Relaxed structures from a DFT study of the Σ11 (441)/(-2-25)[1-10] asymmetric tilt grain boundary in bcc Mo

They can include metastable forms and reference structures, such as a clean host or a free molecule. Learned potentials proposed many of the starting structures, and made any amorphous part.

One form of the boundary (Mo95), relaxed in r2SCAN:
95
Lattice="4.4559 0 0 -2.2279 12.7985 -0.0116 0 -3.8819 26.5725" pbc="T T T"
Mo -1.114 12.024 0.185
Mo 1.114 10.472 0.465
Mo -1.114 8.921 0.75
Mo 1.114 7.375 0.986
Mo 3.342 5.819 1.208
Mo 1.114 4.264 1.443
Mo 3.342 2.711 1.693
Mo 1.114 1.15 2.006
Mo 1.114 12.362 2.355
Mo -1.114 10.859 2.682
Mo 1.114 9.287 2.981
Mo -1.114 7.77 3.158
Mo 3.342 4.677 3.536
Mo 1.114 6.245 3.485
Mo 3.342 1.591 3.991
Mo 1.114 3.162 3.963
Mo 1.114 -0.107 4.588
Mo 1.114 11.169 4.985
Mo -1.114 9.458 5.124
Mo -1.114 6.409 5.451
Mo 3.342 3.533 5.842
Mo 3.342 0.755 6.246
Mo 1.114 8.391 6.217
Mo 1.114 5.571 6.579
Mo 1.114 2.818 7.013
Mo 1.114 0.12 7.385
Mo -1.114 10.3 7.502
Mo -1.114 7.601 7.713
Mo 3.342 4.844 8.082
Mo 3.342 2.114 8.487
Mo 3.342 -0.644 8.706
Mo 1.114 9.496 8.804
Mo 1.114 6.793 9.084
Mo 1.114 4.077 9.438
Mo 1.114 1.341 9.793
Mo 1.114 -1.406 10.02
Mo -1.114 8.706 10.22
Mo -1.114 6.008 10.504
Mo 3.342 3.286 10.841
Mo 3.342 0.55 11.151
Mo 1.114 10.634 11.37
Mo 1.114 7.95 11.578
Mo 1.114 5.233 11.892
Mo 1.114 2.509 12.219
Mo 1.114 -0.213 12.486
Mo -1.114 9.87 12.718
Mo -1.114 7.16 12.968
Mo 3.342 4.446 13.284
Mo 3.342 1.733 13.601
Mo 3.342 -0.977 13.851
Mo 1.114 9.105 14.083
Mo 1.114 6.384 14.35
Mo 1.114 3.66 14.677
Mo 1.114 0.943 14.991
Mo 1.114 -1.742 15.199
Mo -1.114 8.343 15.418
Mo -1.114 5.607 15.728
Mo 3.342 2.884 16.065
Mo 3.342 0.186 16.348
Mo 1.114 10.299 16.549
Mo 1.114 7.552 16.776
Mo 1.114 4.816 17.131
Mo 1.114 2.1 17.485
Mo 1.114 -0.604 17.765
Mo -1.114 9.536 17.863
Mo -1.114 6.779 18.082
Mo -1.114 4.049 18.487
Mo 3.342 1.291 18.856
Mo 3.342 -1.408 19.067
Mo 1.114 8.772 19.184
Mo 1.114 6.075 19.556
Mo 1.114 3.321 19.99
Mo -1.114 8.138 20.323
Mo 1.114 0.501 20.352
Mo -1.114 5.36 20.726
Mo 3.342 2.483 21.118
Mo 3.342 -0.565 21.445
Mo 1.114 -2.276 21.584
Mo 1.114 8.999 21.981
Mo 1.114 5.73 22.606
Mo -1.114 7.302 22.578
Mo -1.114 4.215 23.033
Mo 1.114 2.648 23.084
Mo 3.342 1.122 23.411
Mo 1.114 -0.395 23.588
Mo 3.342 -1.966 23.887
Mo 1.114 -3.47 24.214
Mo 1.114 7.742 24.563
Mo -1.114 6.182 24.876
Mo 1.114 4.629 25.126
Mo -1.114 3.074 25.361
Mo 1.114 1.518 25.583
Mo 3.342 -0.029 25.819
Mo 1.114 -1.58 26.104
Mo 3.342 -3.132 26.384

One form of the boundary (Mo95), relaxed in r2SCAN:
95
Lattice="4.4559 0 0 -2.2279 12.7985 -0.0038 2.2279 -2.9724 26.568" pbc="T T T"
Mo -1.114 6.399 0
Mo 1.114 4.838 0.314
Mo 3.342 3.283 0.613
Mo 1.114 1.742 0.874
Mo 3.342 0.197 1.116
Mo -1.114 11.442 1.328
Mo 1.114 9.895 1.588
Mo -1.114 8.34 1.841
Mo 1.114 6.774 2.158
Mo 3.342 5.194 2.493
Mo 1.114 3.679 2.815
Mo 3.342 2.117 3.114
Mo 1.114 0.593 3.321
Mo 1.114 11.839 3.582
Mo -1.114 10.304 3.688
Mo 3.342 7.215 4.13
Mo 1.114 8.799 4.105
Mo 1.114 5.553 4.714
Mo 3.342 3.988 5.117
Mo 1.114 2.351 5.239
Mo -1.114 12.034 5.633
Mo 3.342 0.986 5.838
Mo -1.114 9.092 5.975
Mo 3.342 6.322 6.381
Mo 1.114 11.067 6.752
Mo 1.114 8.348 7.126
Mo 1.114 5.615 7.502
Mo 1.114 2.989 7.69
Mo 1.114 0.34 7.896
Mo -1.114 10.372 8.212
Mo 3.342 7.63 8.613
Mo 3.342 4.849 8.831
Mo 3.342 2.195 8.967
Mo 3.342 -0.491 9.214
Mo 1.114 9.589 9.579
Mo 1.114 6.851 9.905
Mo 1.114 4.097 10.157
Mo 1.114 1.405 10.38
Mo -1.114 11.516 10.655
Mo 3.342 8.803 10.966
Mo 3.342 6.054 11.266
Mo 3.342 3.332 11.508
Mo 3.342 0.644 11.738
Mo 1.114 10.744 12.035
Mo 1.114 8.03 12.338
Mo 1.114 5.293 12.597
Mo 1.114 2.562 12.861
Mo 1.114 -0.145 13.137
Mo 3.342 9.963 13.43
Mo 3.342 7.257 13.706
Mo 3.342 4.525 13.971
Mo 3.342 1.788 14.23
Mo 3.342 -0.926 14.532
Mo 1.114 9.174 14.829
Mo 1.114 6.486 15.06
Mo 1.114 3.764 15.301
Mo 1.114 1.015 15.602
Mo 5.57 -1.698 15.912
Mo 3.342 8.414 16.187
Mo 3.342 5.721 16.41
Mo 3.342 2.967 16.662
Mo 3.342 0.229 16.988
Mo 1.114 10.309 17.353
Mo 1.114 7.623 17.6
Mo 1.114 4.97 17.736
Mo 1.114 2.188 17.954
Mo 5.57 -0.554 18.355
Mo 3.342 9.479 18.671
Mo 3.342 6.829 18.877
Mo 3.342 4.203 19.066
Mo 3.342 1.47 19.442
Mo 3.342 -1.249 19.815
Mo 1.114 3.496 20.186
Mo 5.57 0.727 20.592
Mo 1.114 8.832 20.729
Mo 5.57 -2.216 20.934
Mo 3.342 7.467 21.329
Mo 1.114 5.83 21.45
Mo 3.342 4.265 21.853
Mo 1.114 2.603 22.437
Mo 3.342 1.019 22.462
Mo 5.57 -0.486 22.879
Mo 3.342 -2.02 22.985
Mo 3.342 9.225 23.246
Mo 1.114 7.701 23.453
Mo 3.342 6.139 23.752
Mo 1.114 4.624 24.075
Mo 3.342 3.044 24.409
Mo 5.57 1.479 24.726
Mo 3.342 -0.077 24.979
Mo 5.57 -1.624 25.24
Mo 1.114 9.622 25.451
Mo 3.342 8.076 25.693
Mo 1.114 6.536 25.954
Mo 3.342 4.98 26.253

One form of the boundary (Mo182), relaxed in r2SCAN:
182
Lattice="8.9117 0 0.0007 2.2279 12.7985 0.0018 -0.0005 2.6056 25.4801" pbc="T T T"
Mo 1.114 6.399 0
Mo 5.57 6.399 0
Mo 3.335 4.844 0.248
Mo 7.805 4.841 0.244
Mo 1.113 3.281 0.513
Mo 5.571 3.289 0.491
Mo 3.324 1.738 0.808
Mo 7.814 1.736 0.804
Mo 1.11 0.188 1.098
Mo 5.573 0.179 1.078
Mo 5.553 11.446 1.412
Mo 10.042 11.445 1.409
Mo 3.339 9.904 1.704
Mo 7.8 9.888 1.692
Mo 5.569 8.355 1.944
Mo 10.026 8.351 1.945
Mo 3.336 6.788 2.189
Mo 7.804 6.786 2.19
Mo 1.115 5.232 2.433
Mo 5.569 5.246 2.401
Mo 3.32 3.67 2.698
Mo 7.82 3.669 2.695
Mo 5.57 2.141 2.876
Mo 1.112 2.086 3.037
Mo 3.291 0.568 3.306
Mo 7.848 0.57 3.303
Mo 7.796 11.753 3.535
Mo 3.341 11.804 3.686
Mo 5.564 10.287 3.896
Mo 10.031 10.287 3.895
Mo 3.341 8.754 4.217
Mo 7.798 8.761 4.225
Mo 5.569 7.197 4.281
Mo 10.026 7.193 4.295
Mo 5.572 4.107 4.658
Mo 3.349 5.659 4.686
Mo 7.791 5.664 4.683
Mo 1.112 4.099 4.753
Mo 5.57 1.017 5.081
Mo 3.329 2.457 5.293
Mo 7.809 2.458 5.292
Mo 1.111 0.871 5.67
Mo 5.581 12.013 5.865
Mo 10.01 12.011 5.864
Mo 5.56 8.917 6.225
Mo 10.034 8.926 6.224
Mo 1.116 6.032 6.606
Mo 5.568 6.023 6.592
Mo 1.112 3.209 7.025
Mo 5.569 3.292 6.985
Mo 7.795 10.837 7.008
Mo 3.343 10.899 6.984
Mo 3.34 8.068 7.365
Mo 7.799 8.062 7.363
Mo 7.799 13.458 7.394
Mo 3.338 5.311 7.786
Mo 7.8 5.318 7.785
Mo 3.338 2.621 8.195
Mo 7.8 2.622 8.201
Mo 5.457 12.752 8.353
Mo 10.139 12.752 8.352
Mo 5.565 10.065 8.513
Mo 10.031 10.068 8.516
Mo 5.57 7.32 8.868
Mo 10.025 7.325 8.872
Mo 1.115 4.614 9.272
Mo 5.568 4.607 9.268
Mo 1.113 1.863 9.554
Mo 5.572 1.907 9.64
Mo 3.342 11.945 9.672
Mo 7.799 11.912 9.731
Mo 3.342 9.252 9.897
Mo 7.798 9.263 9.899
Mo 3.344 6.566 10.24
Mo 7.796 6.563 10.241
Mo 3.338 3.857 10.595
Mo 7.802 3.859 10.598
Mo 5.561 13.887 10.848
Mo 10.035 13.884 10.853
Mo 5.56 11.171 11.042
Mo 10.037 11.17 11.046
Mo 5.572 8.478 11.326
Mo 10.025 8.475 11.325
Mo 1.115 5.782 11.667
Mo 5.57 5.784 11.672
Mo 1.114 3.062 11.957
Mo 5.572 3.072 11.976
Mo 3.342 13.112 12.203
Mo 7.799 13.103 12.207
Mo 3.337 10.393 12.43
Mo 7.804 10.386 12.442
Mo 3.341 7.705 12.742
Mo 7.8 7.703 12.738
Mo 3.337 5.022 13.037
Mo 7.804 5.014 13.05
Mo 3.342 2.305 13.273
Mo 7.799 2.295 13.277
Mo 5.569 12.335 13.504
Mo 10.027 12.345 13.523
Mo 5.571 9.624 13.808
Mo 10.026 9.625 13.813
Mo 1.117 6.932 14.155
Mo 5.57 6.93 14.154
Mo 1.104 4.237 14.434
Mo 5.581 4.236 14.438
Mo 1.106 1.523 14.626
Mo 5.58 1.52 14.632
Mo 3.339 11.549 14.881
Mo 7.803 11.55 14.884
Mo 3.345 8.844 15.239
Mo 7.797 8.842 15.24
Mo 3.344 6.144 15.581
Mo 7.799 6.155 15.582
Mo 3.342 3.495 15.749
Mo 7.8 3.463 15.808
Mo 5.569 13.5 15.84
Mo 10.029 13.544 15.926
Mo 5.573 10.8 16.212
Mo 10.026 10.793 16.207
Mo 1.116 8.083 16.608
Mo 5.571 8.087 16.612
Mo 1.11 5.34 16.964
Mo 5.576 5.342 16.967
Mo 1.002 2.655 17.128
Mo 5.684 2.656 17.126
Mo 3.341 12.785 17.279
Mo 7.803 12.786 17.285
Mo 3.342 10.089 17.695
Mo 7.803 10.096 17.694
Mo 3.342 1.949 18.086
Mo 3.342 7.345 18.117
Mo 7.801 7.339 18.115
Mo 7.798 4.508 18.496
Mo 3.347 4.57 18.472
Mo 5.572 12.115 18.495
Mo 10.029 12.198 18.455
Mo 5.573 9.385 18.887
Mo 10.025 9.376 18.874
Mo 1.107 6.481 19.256
Mo 5.581 6.49 19.255
Mo 1.131 3.397 19.616
Mo 5.56 3.394 19.614
Mo 10.03 14.536 19.81
Mo 3.332 12.95 20.188
Mo 7.813 12.951 20.187
Mo 5.571 14.391 20.399
Mo 10.029 11.308 20.727
Mo 3.35 9.744 20.797
Mo 7.792 9.748 20.793
Mo 5.569 11.301 20.822
Mo 1.115 8.215 21.184
Mo 5.572 8.21 21.199
Mo 3.343 6.646 21.255
Mo 7.801 6.653 21.263
Mo 1.11 5.121 21.585
Mo 5.578 5.12 21.584
Mo 7.801 3.603 21.793
Mo 3.345 3.654 21.945
Mo 3.294 14.838 22.176
Mo 7.85 14.839 22.174
Mo 10.029 13.321 22.443
Mo 5.571 13.267 22.603
Mo 3.321 11.738 22.785
Mo 7.821 11.738 22.782
Mo 10.026 10.175 23.047
Mo 5.572 10.161 23.079
Mo 3.337 8.621 23.29
Mo 7.806 8.619 23.291
Mo 1.115 7.056 23.534
Mo 5.573 7.052 23.536
Mo 3.342 5.519 23.788
Mo 7.802 5.503 23.776
Mo 1.099 3.963 24.071
Mo 5.589 3.961 24.067
Mo 5.568 15.228 24.401
Mo 10.031 15.22 24.382
Mo 3.327 13.672 24.676
Mo 7.817 13.669 24.671
Mo 5.57 12.118 24.989
Mo 10.028 12.126 24.967
Mo 3.337 10.567 25.236
Mo 7.806 10.564 25.231

One form of the boundary (Mo95), relaxed in r2SCAN:
95
Lattice="4.4559 0 0.0006 -2.2279 12.7985 -0.0054 0.6086 3.9762 26.4623" pbc="T T T"
Mo 0.004 5.622 0.151
Mo 2.219 4.084 0.439
Mo -0.002 2.527 0.709
Mo 2.219 0.978 0.982
Mo 2.228 12.213 1.211
Mo -0.002 10.657 1.486
Mo 2.242 9.096 1.744
Mo 0.012 7.545 2.06
Mo 2.25 6 2.363
Mo -0.009 4.462 2.636
Mo 2.234 2.911 2.909
Mo -0.025 1.373 3.171
Mo -0.005 12.612 3.398
Mo 2.211 11.062 3.649
Mo 0.018 9.498 3.906
Mo 2.251 7.948 4.223
Mo 0.084 6.357 4.612
Mo 2.23 4.831 4.802
Mo 0.007 3.226 5.112
Mo 2.158 1.783 5.425
Mo 2.211 12.945 5.518
Mo -0.094 11.511 5.911
Mo 2.239 9.905 5.979
Mo 0.001 8.464 6.436
Mo 2.547 6.826 6.636
Mo 3.353 4.221 7.241
Mo 3.718 1.515 7.563
Mo 1.627 11.528 7.901
Mo 0.922 5.903 8.173
Mo 1.708 8.74 8.299
Mo 1.323 3.289 8.498
Mo -0.724 13.399 8.727
Mo -0.652 10.685 9.049
Mo -0.694 7.956 9.443
Mo 3.489 5.246 9.683
Mo 3.622 2.566 9.948
Mo 1.482 12.667 10.221
Mo 1.484 9.958 10.559
Mo 1.407 7.179 10.779
Mo 1.357 4.492 11.013
Mo 1.428 1.789 11.282
Mo -0.761 11.895 11.564
Mo -0.779 9.158 11.88
Mo 3.616 6.418 12.144
Mo 3.62 3.711 12.413
Mo 1.434 13.811 12.692
Mo 1.45 11.108 12.957
Mo 1.42 8.382 13.232
Mo 1.39 5.657 13.507
Mo 1.406 2.954 13.772
Mo -0.78 13.053 14.051
Mo -0.776 10.346 14.32
Mo 3.619 7.607 14.583
Mo 3.601 4.87 14.9
Mo 1.412 14.975 15.182
Mo 1.483 12.272 15.45
Mo 1.433 9.586 15.685
Mo 1.356 6.806 15.904
Mo 1.358 4.098 16.243
Mo -0.781 14.199 16.516
Mo -0.649 11.519 16.781
Mo 3.534 8.809 17.021
Mo 3.492 6.08 17.415
Mo 3.564 3.365 17.737
Mo 1.517 13.476 17.965
Mo 1.132 8.025 18.165
Mo 1.918 10.861 18.291
Mo 1.213 5.237 18.563
Mo -0.878 15.25 18.9
Mo -0.513 12.543 19.223
Mo 0.293 9.938 19.828
Mo 2.839 8.3 20.028
Mo 0.601 6.859 20.485
Mo 2.934 5.253 20.553
Mo 0.629 3.82 20.945
Mo 0.682 14.981 21.039
Mo 2.833 13.539 21.351
Mo 0.61 11.934 21.662
Mo 2.756 10.407 21.852
Mo 0.589 8.816 22.241
Mo 2.822 7.266 22.558
Mo 0.629 5.702 22.815
Mo 2.845 4.152 23.066
Mo 2.865 15.391 23.293
Mo 0.606 13.853 23.555
Mo 2.849 12.303 23.828
Mo 0.59 10.764 24.101
Mo 2.828 9.22 24.404
Mo 0.598 7.668 24.72
Mo 2.842 6.107 24.978
Mo 0.612 4.551 25.253
Mo 0.621 15.787 25.482
Mo 2.842 14.237 25.754
Mo 0.621 12.68 26.025
Mo 2.836 11.142 26.313
